Relaxed structures from a DFT study of these cases:
- aniline adsorbed on Si0.5Ge0.5(100)-(2×1), with one H on each dimer atom
- the reaction aniline → NHPh* + H* (by N-H scission, opening one of the surface's Si-Ge bonds) on Si0.5Ge0.5(100)-(2×1), with one H on each dimer atom
- the reaction Si-H* + aniline → Si-NHPh* + H2 on Si0.5Ge0.5(100)-(2×1), with one H on each dimer atom
- the reaction Ge-H* + aniline → Ge-NHPh* + H2 on Si0.5Ge0.5(100)-(2×1), with one H on each dimer atom

They can include metastable forms and reference structures, such as a clean host or a free molecule. Learned potentials proposed many of the starting structures, and made any amorphous part.

A slab (C6Ge28H31NSi28), relaxed in r2SCAN+rVV10 with the first 32 atoms held:
94
Lattice="11.0667 0 0 0 11.0667 0 0 0 30" pbc="T T F"
H 3.598 0.842 6.015
H 9.121 0.841 6.006
H 4.704 1.916 6.021
H 10.257 1.954 6.036
H 0.807 3.582 6.037
H 6.372 3.599 6.017
H 1.93 4.685 6.029
H 7.483 4.721 6.046
H 9.133 6.326 6.044
H 3.584 6.371 6
H 4.724 7.488 6.036
H 10.237 7.505 6.044
H 0.831 9.102 6.049
H 6.342 9.119 6.042
H 1.928 10.234 6.017
H 7.467 10.225 6.018
Ge 2.767 0 6.959
Ge 8.3 0 6.959
Si 0 2.767 6.959
Ge 5.533 2.767 6.959
Ge 2.767 5.533 6.959
Si 8.3 5.533 6.959
Si 0 8.3 6.959
Si 5.533 8.3 6.959
Si 1.383 1.383 8.343
Ge 6.917 1.383 8.343
Si 4.15 4.15 8.343
Ge 9.683 4.15 8.343
Si 1.383 6.917 8.343
Si 6.917 6.917 8.343
Ge 4.15 9.683 8.343
Ge 9.683 9.683 8.343
Si 2.725 2.807 9.676
Si 0.052 5.512 9.703
Ge 5.533 5.533 9.721
Ge 2.754 8.274 9.74
Si 8.259 8.303 9.689
Si 5.549 11.05 9.715
Ge 11.064 0.045 9.76
Ge 8.33 2.741 9.787
Ge 4.121 1.389 10.989
Ge 9.669 6.901 10.985
Si 1.37 4.131 11.138
Si 6.929 4.16 11.062
Si 1.396 9.698 11.051
Si 9.714 1.401 11.227
Ge 4.159 6.914 11.222
Ge 6.905 9.669 11.168
Si 8.284 5.541 12.349
Si 2.769 11.052 12.347
Ge 5.525 2.787 12.38
Ge 11.056 8.325 12.365
Si 0.039 2.764 12.576
Ge 2.732 5.488 12.628
Si 5.534 8.305 12.633
Ge 8.339 11.064 12.633
Si 1.465 1.286 13.807
Ge 9.633 4.235 13.85
Si 6.99 6.839 13.825
Si 4.085 9.776 13.832
Ge 6.826 1.439 13.934
Ge 1.29 6.987 13.936
Si 9.781 9.615 13.907
Ge 4.212 4.074 13.983
Si 4.993 0.454 15.11
Si 6.074 5.083 15.104
Si 10.509 6.063 15.121
Ge 8.787 7.792 15.106
Ge 2.262 8.89 15.117
Si 0.507 10.604 15.065
Ge 3.249 2.158 15.156
Ge 7.777 3.325 15.16
H 5.346 0.03 16.498
H 5.784 5.539 16.495
H 10.819 5.684 16.531
H 8.361 8.152 16.538
H 0.168 11.017 16.46
H 2.782 2.434 16.582
H 8.186 2.992 16.606
H 2.661 8.573 16.572
N 2.826 5.705 17.376
H 1.971 6.238 17.38
H 3.643 6.29 17.454
H 0.684 4.352 18.155
C 2.825 4.557 18.157
H 4.967 4.47 18.353
C 1.624 3.911 18.469
C 4.028 3.975 18.575
C 1.632 2.702 19.149
C 4.024 2.764 19.252
H 0.69 2.215 19.372
C 2.83 2.112 19.538
H 4.967 2.327 19.558
H 2.831 1.166 20.065

A slab (C6Ge28H31NSi28), relaxed in r2SCAN+rVV10 with the first 32 atoms held:
94
Lattice="11.0667 0 0 0 11.0667 0 0 0 30" pbc="T T F"
H 3.598 0.842 6.015
H 9.121 0.841 6.006
H 4.704 1.916 6.021
H 10.257 1.954 6.036
H 0.807 3.582 6.037
H 6.372 3.599 6.017
H 1.93 4.685 6.029
H 7.483 4.721 6.046
H 9.133 6.326 6.044
H 3.584 6.371 6
H 4.724 7.488 6.036
H 10.237 7.505 6.044
H 0.831 9.102 6.049
H 6.342 9.119 6.042
H 1.928 10.234 6.017
H 7.467 10.225 6.018
Ge 2.767 0 6.959
Ge 8.3 0 6.959
Si 0 2.767 6.959
Ge 5.533 2.767 6.959
Ge 2.767 5.533 6.959
Si 8.3 5.533 6.959
Si 0 8.3 6.959
Si 5.533 8.3 6.959
Si 1.383 1.383 8.343
Ge 6.917 1.383 8.343
Si 4.15 4.15 8.343
Ge 9.683 4.15 8.343
Si 1.383 6.917 8.343
Si 6.917 6.917 8.343
Ge 4.15 9.683 8.343
Ge 9.683 9.683 8.343
Si 2.725 2.806 9.674
Si 0.05 5.514 9.702
Ge 5.533 5.533 9.722
Ge 2.751 8.279 9.742
Si 8.259 8.303 9.689
Si 5.553 11.047 9.713
Ge 11.064 0.045 9.762
Ge 8.333 2.738 9.786
Ge 4.122 1.383 10.981
Ge 9.668 6.903 10.988
Si 1.365 4.128 11.132
Si 6.933 4.159 11.059
Si 1.392 9.7 11.06
Si 9.713 1.396 11.232
Ge 4.161 6.92 11.22
Ge 6.91 9.67 11.17
Si 2.774 11.056 12.348
Ge 5.536 2.771 12.367
Si 8.282 5.54 12.351
Ge 11.043 8.332 12.375
Si 0.037 2.762 12.577
Ge 2.724 5.494 12.612
Si 5.538 8.31 12.634
Ge 8.344 11.057 12.647
Si 1.461 1.282 13.807
Ge 9.635 4.238 13.85
Si 6.989 6.84 13.828
Si 4.082 9.773 13.835
Ge 6.827 1.434 13.943
Ge 4.218 4.076 13.94
Ge 1.286 6.988 13.927
Si 9.783 9.619 13.94
Si 4.982 0.461 15.109
Ge 3.246 2.181 15.141
Ge 7.764 3.339 15.146
Si 6.055 5.088 15.097
Si 10.524 6.05 15.135
Ge 8.793 7.776 15.114
Ge 2.268 8.876 15.122
Si 0.528 10.598 15.076
H 5.315 0.048 16.508
H 5.721 5.499 16.494
H 10.857 5.65 16.535
H 8.327 8.1 16.541
H 0.246 11.04 16.464
H 2.816 2.518 16.578
H 8.15 3.035 16.605
H 2.67 8.537 16.568
N 8.177 0.016 17.465
H 7.662 0.882 17.469
H 7.582 10.279 17.587
H 9.607 2.146 18.132
C 9.36 0.011 18.193
C 10.045 1.205 18.446
H 9.412 8.94 18.431
C 9.938 9.872 18.608
C 0.22 1.185 19.062
H 0.737 2.122 19.24
C 0.115 9.864 19.22
C 0.806 11.05 19.445
H 0.549 8.918 19.523
H 1.781 11.038 19.916

A slab (C6Ge28H31NSi28), relaxed in r2SCAN+rVV10 with the first 32 atoms held:
94
Lattice="11.0667 0 0 0 11.0667 0 0 0 30" pbc="T T F"
H 3.598 0.842 6.015
H 9.121 0.841 6.006
H 4.704 1.916 6.021
H 10.257 1.954 6.036
H 0.807 3.582 6.037
H 6.372 3.599 6.017
H 1.93 4.685 6.029
H 7.483 4.721 6.046
H 9.133 6.326 6.044
H 3.584 6.371 6
H 4.724 7.488 6.036
H 10.237 7.505 6.044
H 0.831 9.102 6.049
H 6.342 9.119 6.042
H 1.928 10.234 6.017
H 7.467 10.225 6.018
Ge 2.767 0 6.959
Ge 8.3 0 6.959
Si 0 2.767 6.959
Ge 5.533 2.767 6.959
Ge 2.767 5.533 6.959
Si 8.3 5.533 6.959
Si 0 8.3 6.959
Si 5.533 8.3 6.959
Si 1.383 1.383 8.343
Ge 6.917 1.383 8.343
Si 4.15 4.15 8.343
Ge 9.683 4.15 8.343
Si 1.383 6.917 8.343
Si 6.917 6.917 8.343
Ge 4.15 9.683 8.343
Ge 9.683 9.683 8.343
Si 2.725 2.807 9.675
Si 0.053 5.512 9.701
Ge 5.533 5.533 9.722
Ge 2.753 8.276 9.741
Si 8.258 8.303 9.688
Si 5.549 11.049 9.714
Ge 11.063 0.045 9.761
Ge 8.329 2.741 9.787
Ge 4.121 1.388 10.988
Ge 9.669 6.9 10.982
Si 1.372 4.131 11.136
Si 6.929 4.161 11.064
Si 1.394 9.698 11.055
Si 9.712 1.399 11.228
Ge 4.16 6.918 11.223
Ge 6.904 9.667 11.167
Si 8.286 5.543 12.348
Si 2.771 11.053 12.348
Ge 5.525 2.785 12.379
Ge 11.053 8.321 12.365
Si 0.036 2.768 12.572
Ge 2.732 5.49 12.627
Si 5.537 8.304 12.638
Ge 8.335 11.061 12.634
Si 1.457 1.288 13.804
Ge 9.631 4.234 13.847
Si 6.992 6.834 13.828
Si 4.083 9.776 13.836
Ge 6.827 1.44 13.935
Ge 1.285 6.983 13.936
Si 9.774 9.608 13.907
Ge 4.227 4.091 13.979
Si 4.992 0.457 15.112
Ge 3.25 2.172 15.136
Si 6.085 5.087 15.12
Si 10.511 6.054 15.129
Ge 8.787 7.785 15.115
Ge 2.253 8.89 15.111
Si 0.5 10.602 15.057
Ge 7.779 3.325 15.16
H 5.334 0.042 16.506
H 5.805 5.538 16.504
H 10.83 5.658 16.535
H 8.359 8.148 16.546
H 0.164 11.015 16.452
H 2.778 2.46 16.57
H 8.197 2.984 16.601
H 2.634 8.583 16.57
N 2.6 5.502 17.436
H 2.023 4.683 17.538
H 2.065 6.356 17.455
C 3.777 5.511 18.173
H 3.969 7.653 18.167
H 3.882 3.37 18.365
C 4.429 6.715 18.46
C 4.382 4.311 18.567
C 5.667 6.712 19.086
C 5.62 4.32 19.192
H 6.158 7.657 19.29
C 6.279 5.518 19.449
H 6.074 3.379 19.479
H 7.247 5.52 19.935

A slab (C6Ge28H31NSi28), relaxed in r2SCAN+rVV10 with the first 32 atoms held:
94
Lattice="11.0667 0 0 0 11.0667 0 0 0 30" pbc="T T F"
H 3.598 0.842 6.015
H 9.121 0.841 6.006
H 4.704 1.916 6.021
H 10.257 1.954 6.036
H 0.807 3.582 6.037
H 6.372 3.599 6.017
H 1.93 4.685 6.029
H 7.483 4.721 6.046
H 9.133 6.326 6.044
H 3.584 6.371 6
H 4.724 7.488 6.036
H 10.237 7.505 6.044
H 0.831 9.102 6.049
H 6.342 9.119 6.042
H 1.928 10.234 6.017
H 7.467 10.225 6.018
Ge 2.767 0 6.959
Ge 8.3 0 6.959
Si 0 2.767 6.959
Ge 5.533 2.767 6.959
Ge 2.767 5.533 6.959
Si 8.3 5.533 6.959
Si 0 8.3 6.959
Si 5.533 8.3 6.959
Si 1.383 1.383 8.343
Ge 6.917 1.383 8.343
Si 4.15 4.15 8.343
Ge 9.683 4.15 8.343
Si 1.383 6.917 8.343
Si 6.917 6.917 8.343
Ge 4.15 9.683 8.343
Ge 9.683 9.683 8.343
Si 2.725 2.807 9.675
Si 0.05 5.514 9.703
Ge 5.533 5.534 9.722
Ge 2.751 8.279 9.742
Si 8.259 8.303 9.689
Si 5.552 11.046 9.713
Ge 11.064 0.045 9.761
Ge 8.332 2.739 9.786
Ge 4.121 1.383 10.982
Ge 9.667 6.902 10.988
Si 1.366 4.129 11.134
Si 6.933 4.16 11.059
Si 1.393 9.701 11.059
Si 9.714 1.399 11.231
Ge 4.16 6.92 11.221
Ge 6.908 9.668 11.17
Ge 5.533 2.775 12.366
Si 8.282 5.54 12.352
Ge 11.048 8.328 12.371
Si 2.773 11.056 12.351
Si 0.038 2.763 12.579
Ge 2.725 5.494 12.615
Si 5.536 8.309 12.637
Ge 8.343 11.058 12.641
Si 1.46 1.283 13.812
Si 6.987 6.838 13.83
Si 4.079 9.773 13.837
Ge 6.825 1.434 13.936
Ge 4.219 4.075 13.946
Ge 9.636 4.24 13.851
Ge 1.287 6.991 13.931
Si 9.786 9.618 13.928
Si 4.984 0.458 15.111
Ge 3.248 2.179 15.146
Ge 7.768 3.336 15.146
Si 6.056 5.085 15.104
Si 10.524 6.052 15.138
Ge 8.794 7.779 15.108
Ge 2.265 8.88 15.13
Si 0.521 10.6 15.08
H 5.331 0.044 16.504
H 5.722 5.496 16.5
H 10.854 5.656 16.539
H 8.33 8.119 16.535
H 0.208 11.046 16.46
H 2.82 2.517 16.582
H 8.165 3.013 16.599
H 2.671 8.536 16.572
H 7.796 0.839 17.311
H 7.724 10.23 17.381
N 8.053 0.008 17.821
H 9.596 2.111 18.296
C 9.351 11.041 18.308
C 10.062 1.16 18.53
H 9.415 8.898 18.487
C 9.961 9.823 18.632
C 0.286 1.12 19.035
C 0.187 9.796 19.133
H 0.82 2.05 19.193
C 0.9 10.974 19.334
H 0.642 8.842 19.374
H 1.908 10.949 19.727

A slab (C6Ge28H31NSi28), relaxed in r2SCAN+rVV10 with the first 32 atoms held:
94
Lattice="11.0667 0 0 0 11.0667 0 0 0 30" pbc="T T F"
H 3.598 0.842 6.015
H 9.121 0.841 6.006
H 4.704 1.916 6.021
H 10.257 1.954 6.036
H 0.807 3.582 6.037
H 6.372 3.599 6.017
H 1.93 4.685 6.029
H 7.483 4.721 6.046
H 9.133 6.326 6.044
H 3.584 6.371 6
H 4.724 7.488 6.036
H 10.237 7.505 6.044
H 0.831 9.102 6.049
H 6.342 9.119 6.042
H 1.928 10.234 6.017
H 7.467 10.225 6.018
Ge 2.767 0 6.959
Ge 8.3 0 6.959
Si 0 2.767 6.959
Ge 5.533 2.767 6.959
Ge 2.767 5.533 6.959
Si 8.3 5.533 6.959
Si 0 8.3 6.959
Si 5.533 8.3 6.959
Si 1.383 1.383 8.343
Ge 6.917 1.383 8.343
Si 4.15 4.15 8.343
Ge 9.683 4.15 8.343
Si 1.383 6.917 8.343
Si 6.917 6.917 8.343
Ge 4.15 9.683 8.343
Ge 9.683 9.683 8.343
Si 2.725 2.807 9.674
Si 0.049 5.515 9.702
Ge 5.533 5.533 9.722
Ge 2.75 8.279 9.742
Si 8.259 8.304 9.689
Si 5.553 11.047 9.712
Ge 11.063 0.045 9.762
Ge 8.332 2.738 9.786
Ge 4.122 1.384 10.98
Ge 9.668 6.904 10.989
Si 1.365 4.128 11.132
Si 6.932 4.159 11.059
Si 1.391 9.7 11.06
Si 9.712 1.396 11.232
Ge 4.161 6.921 11.22
Ge 6.911 9.671 11.17
Si 2.774 11.056 12.347
Ge 5.536 2.771 12.368
Si 8.282 5.54 12.35
Ge 11.043 8.333 12.376
Si 0.036 2.762 12.576
Ge 2.723 5.494 12.611
Si 5.538 8.31 12.633
Ge 8.343 11.058 12.648
Si 1.46 1.282 13.806
Ge 9.635 4.239 13.85
Si 6.989 6.84 13.827
Si 4.081 9.773 13.834
Ge 6.827 1.434 13.944
Ge 4.217 4.076 13.941
Ge 1.286 6.989 13.928
Si 9.783 9.619 13.941
Si 4.981 0.46 15.108
Ge 3.246 2.181 15.14
Ge 7.763 3.341 15.146
Si 6.053 5.088 15.097
Si 10.523 6.05 15.135
Ge 8.792 7.775 15.113
Ge 2.268 8.877 15.123
Si 0.528 10.599 15.077
H 5.312 0.046 16.507
H 5.718 5.5 16.493
H 10.856 5.652 16.535
H 8.325 8.096 16.541
H 0.244 11.047 16.461
H 2.816 2.517 16.578
H 8.151 3.037 16.605
H 2.674 8.535 16.566
N 8.15 -0.001 17.477
H 7.63 0.862 17.496
H 7.562 10.257 17.602
H 9.572 2.136 18.142
C 9.345 11.064 18.184
C 10.024 1.195 18.437
H 9.419 8.925 18.403
C 9.94 9.86 18.578
C 0.211 1.179 19.03
H 0.722 2.118 19.207
C 0.128 9.856 19.169
C 0.814 11.046 19.392
H 0.574 8.912 19.458
H 1.794 11.039 19.851

A slab (C6Ge28H31NSi28), relaxed in r2SCAN+rVV10 with the first 32 atoms held:
94
Lattice="11.0667 0 0 0 11.0667 0 0 0 30" pbc="T T F"
H 3.598 0.842 6.015
H 9.121 0.841 6.006
H 4.704 1.916 6.021
H 10.257 1.954 6.036
H 0.807 3.582 6.037
H 6.372 3.599 6.017
H 1.93 4.685 6.029
H 7.483 4.721 6.046
H 9.133 6.326 6.044
H 3.584 6.371 6
H 4.724 7.488 6.036
H 10.237 7.505 6.044
H 0.831 9.102 6.049
H 6.342 9.119 6.042
H 1.928 10.234 6.017
H 7.467 10.225 6.018
Ge 2.767 0 6.959
Ge 8.3 0 6.959
Si 0 2.767 6.959
Ge 5.533 2.767 6.959
Ge 2.767 5.533 6.959
Si 8.3 5.533 6.959
Si 0 8.3 6.959
Si 5.533 8.3 6.959
Si 1.383 1.383 8.343
Ge 6.917 1.383 8.343
Si 4.15 4.15 8.343
Ge 9.683 4.15 8.343
Si 1.383 6.917 8.343
Si 6.917 6.917 8.343
Ge 4.15 9.683 8.343
Ge 9.683 9.683 8.343
Si 2.725 2.807 9.675
Si 0.049 5.516 9.703
Ge 5.533 5.533 9.72
Ge 2.751 8.279 9.742
Si 8.259 8.304 9.69
Si 5.552 11.046 9.714
Ge 11.063 0.045 9.761
Ge 8.333 2.737 9.786
Ge 4.122 1.385 10.983
Ge 9.667 6.904 10.99
Si 1.367 4.13 11.132
Si 6.934 4.16 11.056
Si 1.391 9.699 11.058
Si 9.711 1.393 11.231
Ge 4.163 6.922 11.219
Ge 6.909 9.669 11.172
Si 8.28 5.54 12.35
Si 2.772 11.054 12.347
Ge 5.538 2.774 12.366
Ge 11.043 8.336 12.377
Si 0.033 2.763 12.571
Ge 2.727 5.497 12.611
Si 5.541 8.305 12.639
Ge 8.343 11.054 12.65
Si 1.458 1.287 13.802
Ge 9.637 4.239 13.845
Si 6.996 6.838 13.833
Si 4.081 9.773 13.834
Ge 6.831 1.438 13.941
Ge 4.225 4.083 13.94
Ge 1.283 6.987 13.926
Si 9.768 9.604 13.947
Si 4.978 0.468 15.098
Ge 3.246 2.188 15.13
Si 6.061 5.088 15.107
Si 10.524 6.047 15.134
Ge 8.792 7.764 15.135
Ge 2.267 8.876 15.122
Si 0.519 10.596 15.062
Ge 7.773 3.338 15.152
H 5.299 0.068 16.5
H 5.722 5.499 16.502
H 10.869 5.638 16.527
H 0.228 11.051 16.453
H 2.817 2.52 16.569
H 8.18 3.018 16.604
H 8.336 8.071 16.559
H 2.667 8.543 16.57
N 8.344 0.124 17.331
H 7.477 0.639 17.312
H 9.146 0.732 17.374
H 6.236 9.841 18.205
C 8.372 10.094 18.184
H 10.515 10.065 18.367
C 7.186 9.442 18.542
C 9.589 9.565 18.629
C 7.224 8.281 19.3
C 9.615 8.402 19.384
H 6.294 7.79 19.561
C 8.437 7.746 19.722
H 10.569 8.008 19.714
H 8.462 6.839 20.312

A slab (C6Ge28H31NSi28), relaxed in r2SCAN+rVV10 with the first 32 atoms held:
94
Lattice="11.0667 0 0 0 11.0667 0 0 0 30" pbc="T T F"
H 3.598 0.842 6.015
H 9.121 0.841 6.005
H 4.704 1.916 6.021
H 10.257 1.954 6.036
H 0.807 3.582 6.037
H 6.372 3.599 6.016
H 1.93 4.685 6.029
H 7.483 4.721 6.046
H 9.133 6.326 6.044
H 3.584 6.371 6
H 4.724 7.488 6.036
H 10.237 7.505 6.044
H 0.831 9.102 6.049
H 6.342 9.119 6.042
H 1.928 10.234 6.016
H 7.467 10.225 6.018
Ge 2.767 0 6.959
Ge 8.3 0 6.959
Si 0 2.767 6.959
Ge 5.533 2.767 6.959
Ge 2.767 5.533 6.959
Si 8.3 5.533 6.959
Si 0 8.3 6.959
Si 5.533 8.3 6.959
Si 1.383 1.383 8.343
Ge 6.917 1.383 8.343
Si 4.15 4.15 8.343
Ge 9.683 4.15 8.343
Si 1.383 6.917 8.343
Si 6.917 6.917 8.343
Ge 4.15 9.683 8.343
Ge 9.683 9.683 8.343
Si 2.722 2.808 9.675
Si 0.052 5.509 9.705
Ge 5.556 5.525 9.719
Ge 2.734 8.286 9.74
Si 8.256 8.305 9.692
Si 5.548 11.048 9.713
Ge 0.005 0.024 9.76
Ge 8.326 2.76 9.786
Ge 4.114 1.383 10.982
Ge 9.666 6.899 10.987
Si 1.369 4.128 11.14
Si 6.96 4.188 11.105
Si 1.366 9.671 11.102
Si 9.718 1.401 11.181
Ge 4.167 6.92 11.166
Ge 6.903 9.671 11.172
Ge 5.537 2.778 12.362
Si 8.319 5.587 12.425
Ge 11.013 8.275 12.437
Si 2.759 11.053 12.354
Ge 8.352 0.029 12.598
Si 0.02 2.739 12.552
Ge 2.759 5.517 12.575
Si 5.498 8.3 12.604
Si 1.45 1.284 13.815
Si 6.936 6.869 13.845
Si 4.066 9.768 13.829
Ge 6.827 1.435 13.923
Ge 4.219 4.081 13.93
Ge 9.638 4.195 13.87
Ge 1.326 6.955 13.948
Si 9.757 9.662 13.911
Si 4.993 0.448 15.094
Ge 3.263 2.172 15.125
Si 6.048 5.079 15.113
Ge 2.265 8.875 15.142
Si 0.511 10.594 15.081
Ge 7.757 3.317 15.172
Si 0.213 5.267 15.217
Ge 8.215 8.374 15.196
H 1.258 4.212 15.345
H 7.221 9.343 15.857
H 8.899 7.648 16.359
H 5.337 0.047 16.49
H 5.701 5.483 16.509
H 0.168 11.013 16.472
H 2.85 2.508 16.568
H 8.153 2.977 16.618
H 2.688 8.581 16.586
N 10.8 5.715 16.827
H 9.853 6.045 16.946
H 2.289 5.058 17.192
C 0.639 6.353 17.691
C 1.968 5.917 17.77
H 10.279 7.785 18.421
C 0.24 7.44 18.474
H 3.893 6.214 18.647
C 2.869 6.566 18.601
C 1.148 8.078 19.306
C 2.471 7.654 19.37
H 0.821 8.924 19.9
H 3.18 8.162 20.013

A slab (C6Ge28H29NSi28), relaxed in r2SCAN+rVV10 with the first 32 atoms held:
92
Lattice="11.0667 0 0 0 11.0667 0 0 0 30" pbc="T T F"
H 3.598 0.842 6.015
H 9.121 0.841 6.005
H 4.704 1.916 6.021
H 10.257 1.954 6.036
H 0.807 3.582 6.037
H 6.372 3.599 6.017
H 1.93 4.685 6.029
H 7.483 4.721 6.046
H 9.133 6.326 6.044
H 3.584 6.371 6
H 4.724 7.489 6.036
H 10.237 7.505 6.044
H 0.831 9.102 6.049
H 6.342 9.119 6.042
H 1.928 10.234 6.017
H 7.467 10.225 6.018
Ge 2.767 0 6.959
Ge 8.3 0 6.959
Si 0 2.767 6.959
Ge 5.533 2.767 6.959
Ge 2.767 5.533 6.959
Si 8.3 5.533 6.959
Si 0 8.3 6.959
Si 5.533 8.3 6.959
Si 1.383 1.383 8.343
Ge 6.917 1.383 8.343
Si 4.15 4.15 8.343
Ge 9.683 4.15 8.343
Si 1.383 6.917 8.343
Si 6.917 6.917 8.343
Ge 4.15 9.683 8.343
Ge 9.683 9.683 8.343
Si 2.726 2.807 9.674
Si 0.05 5.513 9.702
Ge 5.533 5.534 9.723
Ge 2.755 8.276 9.741
Si 8.257 8.305 9.688
Si 5.549 11.048 9.714
Ge 11.063 0.045 9.761
Ge 8.331 2.74 9.786
Ge 4.122 1.386 10.986
Ge 9.665 6.902 10.985
Si 1.369 4.129 11.132
Si 6.933 4.162 11.06
Si 1.397 9.699 11.053
Si 9.711 1.397 11.23
Ge 4.162 6.92 11.224
Ge 6.907 9.67 11.17
Si 2.77 11.055 12.35
Ge 5.538 2.775 12.371
Si 8.283 5.54 12.354
Ge 11.055 8.323 12.363
Si 0.039 2.763 12.571
Ge 2.734 5.485 12.616
Si 5.538 8.311 12.641
Ge 8.337 11.06 12.644
Si 1.459 1.286 13.808
Ge 9.641 4.239 13.844
Si 6.997 6.844 13.838
Si 4.086 9.786 13.84
Ge 6.827 1.442 13.947
Ge 1.291 6.982 13.927
Si 9.783 9.606 13.912
Ge 4.23 4.075 13.953
Si 4.979 0.475 15.123
Ge 3.234 2.19 15.146
Si 6.066 5.101 15.126
Si 10.53 6.047 15.136
Ge 8.806 7.78 15.123
Ge 2.265 8.881 15.115
Si 0.51 10.596 15.065
Ge 7.787 3.337 15.154
H 5.329 0.051 16.513
H 10.869 5.646 16.533
H 0.172 11.009 16.46
H 2.758 2.527 16.564
H 8.231 2.992 16.587
H 8.376 8.154 16.55
H 2.666 8.55 16.566
N 5.616 5.71 16.699
H 5.426 6.704 16.733
H 6.109 3.239 17.548
C 4.848 4.98 17.621
H 3.415 6.55 17.936
C 5.208 3.673 17.964
C 3.708 5.541 18.205
C 4.437 2.946 18.86
H 4.733 1.934 19.113
C 2.948 4.808 19.105
C 3.302 3.504 19.435
H 2.066 5.259 19.544
H 2.703 2.934 20.133

A slab (C6Ge28H29NSi28), relaxed in r2SCAN+rVV10 with the first 32 atoms held:
92
Lattice="11.0667 0 0 0 11.0667 0 0 0 30" pbc="T T F"
H 3.598 0.842 6.015
H 9.121 0.841 6.005
H 4.704 1.916 6.021
H 10.257 1.954 6.036
H 0.807 3.582 6.037
H 6.372 3.599 6.017
H 1.93 4.685 6.029
H 7.483 4.721 6.046
H 9.133 6.326 6.044
H 3.584 6.371 6
H 4.724 7.489 6.036
H 10.237 7.505 6.044
H 0.831 9.102 6.049
H 6.342 9.119 6.042
H 1.928 10.234 6.017
H 7.467 10.225 6.018
Ge 2.767 0 6.959
Ge 8.3 0 6.959
Si 0 2.767 6.959
Ge 5.533 2.767 6.959
Ge 2.767 5.533 6.959
Si 8.3 5.533 6.959
Si 0 8.3 6.959
Si 5.533 8.3 6.959
Si 1.383 1.383 8.343
Ge 6.917 1.383 8.343
Si 4.15 4.15 8.343
Ge 9.683 4.15 8.343
Si 1.383 6.917 8.343
Si 6.917 6.917 8.343
Ge 4.15 9.683 8.343
Ge 9.683 9.683 8.343
Si 2.726 2.807 9.674
Si 0.051 5.512 9.703
Ge 5.534 5.532 9.722
Ge 2.754 8.277 9.743
Si 8.258 8.302 9.686
Si 5.55 11.048 9.714
Ge 11.063 0.047 9.759
Ge 8.333 2.741 9.788
Ge 4.119 1.387 10.985
Ge 9.666 6.901 10.985
Si 1.371 4.128 11.135
Si 6.933 4.162 11.063
Si 1.393 9.702 11.053
Si 9.715 1.398 11.232
Ge 4.163 6.916 11.222
Ge 6.907 9.666 11.165
Si 2.766 11.057 12.35
Ge 5.536 2.773 12.371
Si 8.279 5.547 12.357
Ge 11.051 8.326 12.363
Si 0.043 2.763 12.579
Ge 2.729 5.489 12.621
Si 5.535 8.309 12.634
Ge 8.337 11.058 12.635
Si 1.468 1.29 13.824
Ge 9.648 4.249 13.846
Si 6.991 6.85 13.839
Si 4.079 9.778 13.825
Ge 6.822 1.424 13.936
Ge 1.285 6.988 13.926
Si 9.779 9.61 13.913
Ge 4.224 4.07 13.958
Si 5.003 0.431 15.121
Ge 7.781 3.339 15.136
Si 6.058 5.099 15.108
Si 10.525 6.06 15.141
Ge 8.796 7.789 15.127
Ge 2.27 8.876 15.117
Si 0.514 10.591 15.065
Ge 3.274 2.161 15.16
H 5.73 5.521 16.502
H 10.872 5.659 16.535
H 0.173 11.006 16.461
H 5.348 11.023 16.488
H 2.83 2.51 16.59
H 8.367 8.162 16.554
H 2.668 8.54 16.563
H 9.318 2.534 16.823
N 8.371 2.893 16.864
H 5.888 3.435 17.613
C 7.553 2.073 17.651
H 9.019 0.52 17.906
C 6.248 2.476 17.967
C 8.015 0.85 18.153
C 5.439 1.678 18.763
C 7.2 0.063 18.954
H 4.435 2.012 18.999
C 5.905 0.467 19.262
H 7.578 10.186 19.331
H 5.27 10.914 19.882
